Relaxed structures: C2/m Ni3Sn4(001) on Fddd TiSi2(001)

4 cells of Ni3Sn4(001) on 5 of TiSi2(001), with [010] along [010]; the film is strained by +1.8% and −1.6% in the plane and −0.1% along its normal. The learned potential PET-MAD placed the film on the substrate, for up to three pairs of terminations. DFT then relaxed up to 6 Å on each side of the interface, with the rest of the substrate held and the rest of the film rigid, and the same atoms of each slab alone.

The strained slab of C2/m Ni3Sn4(001) alone (36 Ni and 48 Sn atoms), relaxed in r2SCAN+rVV10:
84
Lattice="7.1139 4.1312 0 -9.5546 8.2623 0 0 0 26.88" pbc="T T F"
Sn -0.162 0.267 6.907
Sn 3.396 2.332 6.907
Sn -4.939 4.398 6.907
Sn -1.382 6.464 6.906
Ni -2.371 4.069 7.007
Ni 1.186 6.135 7.006
Ni -7.148 8.201 7.006
Ni -3.591 10.266 7.007
Sn 0.191 3.735 7.362
Sn 3.748 5.801 7.362
Sn -4.586 7.866 7.362
Sn -1.029 9.932 7.362
Ni 1.357 1.746 8.43
Ni 4.914 3.812 8.43
Ni -3.42 5.878 8.43
Ni 0.137 7.943 8.43
Sn -2.246 3.841 9.44
Sn 1.311 5.906 9.44
Sn -7.023 7.972 9.44
Sn -3.466 10.038 9.44
Sn -0.634 1.074 9.947
Sn 2.923 3.14 9.947
Sn -5.411 5.205 9.947
Sn -1.854 7.271 9.947
Ni 0.313 3.536 10.094
Ni 3.87 5.601 10.094
Ni -4.464 7.667 10.094
Ni -0.907 9.732 10.094
Ni -1.654 2.824 11.754
Ni 1.903 4.89 11.754
Ni -6.431 6.956 11.754
Ni -2.874 9.021 11.754
Sn -0.726 5.323 11.877
Sn 2.831 7.389 11.877
Sn -5.503 9.454 11.877
Sn -1.946 11.52 11.877
Sn 0.886 2.553 12.49
Sn 4.443 4.619 12.49
Sn -3.891 6.684 12.49
Sn -0.334 8.75 12.49
Ni -2.73 4.696 13.44
Ni 0.827 6.762 13.44
Ni -7.507 8.827 13.44
Ni -3.95 10.893 13.44
Sn -1.567 2.712 14.39
Sn 1.99 4.777 14.39
Sn -6.345 6.843 14.39
Sn -2.788 8.909 14.39
Sn -1.175 6.137 15
Sn 2.382 8.203 15
Sn -5.952 10.268 15
Sn -2.396 12.334 15
Ni 0.974 2.439 15.124
Ni 4.531 4.504 15.124
Ni -3.803 6.57 15.124
Ni -0.246 8.636 15.124
Ni -0.989 1.722 16.757
Ni 2.568 3.787 16.757
Ni -5.766 5.853 16.757
Ni -2.209 7.918 16.757
Sn -0.044 4.186 16.926
Sn 3.513 6.252 16.926
Sn -4.821 8.318 16.926
Sn -1.264 10.383 16.926
Sn 1.561 1.425 17.434
Sn 5.118 3.491 17.434
Sn -3.216 5.556 17.434
Sn 0.341 7.622 17.434
Ni -2.032 3.515 18.456
Ni 1.525 5.581 18.456
Ni -6.809 7.646 18.456
Ni -3.252 9.712 18.456
Sn -0.884 1.535 19.519
Sn 2.673 3.601 19.519
Sn -5.661 5.666 19.519
Sn -2.104 7.732 19.519
Ni 1.681 1.217 19.878
Ni 5.238 3.282 19.878
Ni -3.096 5.348 19.878
Ni 0.461 7.413 19.878
Sn -0.523 5.014 19.973
Sn 3.034 7.079 19.973
Sn -5.3 9.145 19.973
Sn -1.743 11.21 19.973
